Relaxed structures from a DFT study of Sb on Al's site in Al2O3 (R-3c)

They can include metastable forms and reference structures, such as a clean host or a free molecule. Learned potentials proposed many of the starting structures, and made any amorphous part.

A periodic cell (Al75O114Sb, charge -4), relaxed in HSE06:
190
Lattice="4.7596 10.9917 -4.3321 7.1393 -9.6178 -4.3321 -11.8989 -1.374 -4.3321" pbc="T T T"
Al -0.018 -0.003 -11.114
Al -0.018 -2.74 -10.611
Al -2.376 1.349 -10.586
Al 2.374 1.366 -10.606
O -0.661 1.323 -9.879
O -3.118 -5.395 -9.767
O -0.905 -4.177 -9.839
O -3.098 -2.876 -9.8
O 1.642 -2.865 -9.761
O 4.02 -1.256 -9.754
O -0.709 -1.25 -9.817
O -3.342 -0.005 -9.813
O 1.481 -0.005 -9.774
O 4.017 1.259 -9.751
O 6.187 0.007 -9.739
O -3.098 2.847 -9.737
O 1.655 2.831 -9.746
O -0.923 4.136 -9.745
O -3.149 5.343 -9.721
Al -4.761 -5.49 -8.894
Al -0.004 -5.496 -8.927
Al 2.382 -1.378 -8.902
Al 7.146 -1.362 -8.912
Al -4.753 2.74 -8.884
Al -0.015 2.744 -8.925
Al 4.751 2.732 -8.9
Al -2.466 6.846 -8.894
Al -2.379 -1.359 -8.771
Al 9.506 0.005 -8.561
Al -2.392 -4.141 -8.485
Al -4.766 0.012 -8.464
Al 0.026 0.009 -8.505
Al -4.76 -8.236 -8.412
Al 2.386 -4.118 -8.421
Al 4.757 -0.008 -8.42
Al -2.386 4.113 -8.406
Al 2.373 4.084 -8.43
Al -4.777 8.258 -8.436
O -1.636 0.113 -7.946
O -1.56 -2.737 -7.811
O -3.953 -1.397 -7.782
O 0.957 -1.395 -7.654
O -3.812 -9.622 -7.604
O -1.664 -8.354 -7.587
O -6.416 -8.342 -7.584
O -4.032 -6.768 -7.581
O 0.717 -6.754 -7.574
O -6.216 -5.507 -7.578
O -1.467 -5.518 -7.607
O -4.047 -4.259 -7.626
O 0.741 -4.266 -7.605
O 5.5 -4.193 -7.581
O -6.403 -2.626 -7.577
O 3.133 -2.637 -7.597
O 7.864 -2.644 -7.586
O 5.676 -1.377 -7.59
O 10.445 -1.373 -7.627
O -6.427 -0.101 -7.594
O 3.118 -0.117 -7.585
O 7.858 -0.129 -7.604
O -4.038 1.511 -7.593
O 0.741 1.491 -7.607
O 5.483 1.487 -7.589
O 10.246 1.487 -7.616
O 3.302 2.726 -7.585
O -6.23 2.753 -7.575
O -1.447 2.774 -7.596
O 8.052 2.765 -7.558
O -4.044 4.023 -7.584
O 0.725 4.02 -7.579
O 5.479 3.997 -7.568
O 3.104 5.534 -7.577
O -6.405 5.609 -7.597
O -3.866 6.873 -7.584
O -6.404 8.134 -7.605
O -1.687 8.128 -7.572
O -4.029 9.73 -7.588
O 3.294 -5.451 -7.531
O -1.684 5.601 -7.545
O 0.908 6.838 -7.51
Al -0.066 -2.797 -6.886
Al -4.644 -2.679 -6.776
Al 9.521 -2.725 -6.769
Al -2.314 1.277 -6.759
Al 7.155 1.358 -6.759
Al -7.118 -6.882 -6.717
Al -2.397 -6.874 -6.739
Al 2.371 -6.849 -6.704
Al 4.768 -2.731 -6.719
Al -7.145 1.377 -6.74
Al 2.374 1.353 -6.746
Al -4.775 5.491 -6.731
Al -0.014 5.511 -6.718
Al 4.742 5.473 -6.727
Al -2.382 9.625 -6.734
Al 0.001 -5.526 -6.264
Al -7.128 -1.393 -6.272
Al 7.157 -1.357 -6.26
Al 4.761 2.734 -6.256
Al -9.529 2.757 -6.271
Al 0.005 2.821 -6.28
Al -2.384 6.886 -6.257
Al 2.411 -9.616 -6.214
Al 4.785 -5.494 -6.246
Al -4.769 -5.43 -6.224
Al 2.336 -1.444 -6.226
Al -4.717 2.729 -6.227
Al 2.369 6.886 -6.24
Al 7.133 6.852 -6.243
O -0.097 -1.75 -5.48
Sb -2.119 -1.131 -5.481
O 6.353 0.125 -5.489
O 1.629 -8.141 -5.381
O -0.917 -6.904 -5.426
O 3.846 -6.857 -5.394
O -3.106 -5.699 -5.408
O 1.657 -5.653 -5.393
O 6.434 -5.588 -5.412
O -5.685 -4.086 -5.404
O -0.719 -4.096 -5.433
O 4.122 -4.035 -5.381
O -3.58 -3.218 -5.405
O 1.736 -2.926 -5.386
O -8.095 -2.735 -5.406
O 6.229 -2.728 -5.413
O -10.261 -1.479 -5.417
O -5.489 -1.483 -5.424
O 4.035 -1.491 -5.411
O -7.887 0.101 -5.43
O 1.671 0.135 -5.435
O -10.422 1.385 -5.425
O -5.771 1.413 -5.4
O 3.836 1.375 -5.416
O -0.92 1.628 -5.368
O -7.9 2.642 -5.418
O 6.394 2.647 -5.413
O 1.664 2.654 -5.434
O -3.121 2.837 -5.378
O -5.49 4.234 -5.418
O 4.032 4.215 -5.412
O -0.712 4.309 -5.411
O -3.315 5.546 -5.403
O 1.469 5.494 -5.395
O 6.217 5.474 -5.406
O 4.038 6.724 -5.404
O -0.743 6.783 -5.408
O 1.631 8.331 -5.411
O 6.406 8.342 -5.414
O 3.849 9.607 -5.435
O 3.959 -9.693 -5.315
O 6.46 -8.078 -5.348
O -3.407 0.57 -5.337
Al -0.051 0.044 -4.706
Al 4.768 -8.247 -4.576
Al -2.366 -4.19 -4.576
Al -9.529 -0.001 -4.59
Al 4.762 -0.004 -4.583
Al 2.383 4.119 -4.576
Al -2.36 4.206 -4.558
Al 4.742 8.25 -4.595
Al 2.501 -4.221 -4.546
Al -4.866 0.027 -4.521
Al 2.373 -6.908 -4.076
Al -4.811 -2.841 -4.127
Al 0.16 -2.839 -4.121
Al 4.783 -2.737 -4.063
Al -7.176 1.397 -4.097
Al 2.369 1.368 -4.1
Al -2.427 1.499 -4.058
Al 0.015 5.512 -4.089
Al 4.764 5.494 -4.087
O 3.296 -0.01 -3.259
O 0.737 1.274 -3.256
O 3.105 2.857 -3.258
O 0.922 4.12 -3.252
O 3.101 5.376 -3.266
O 3.132 -5.421 -3.235
O 0.969 -4.188 -3.219
O -1.553 -3.021 -3.216
O 3.152 -2.883 -3.188
O -4.146 -1.268 -3.216
O 0.717 -1.268 -3.214
O -6.276 0.023 -3.248
O -4.092 1.306 -3.155
O -1.649 2.95 -3.213
Al -2.308 -1.355 -2.891
O -1.563 0.304 -2.932
Al 2.36 -1.375 -2.407
Al 0.005 2.743 -2.398
Al -0.04 0.014 -1.931
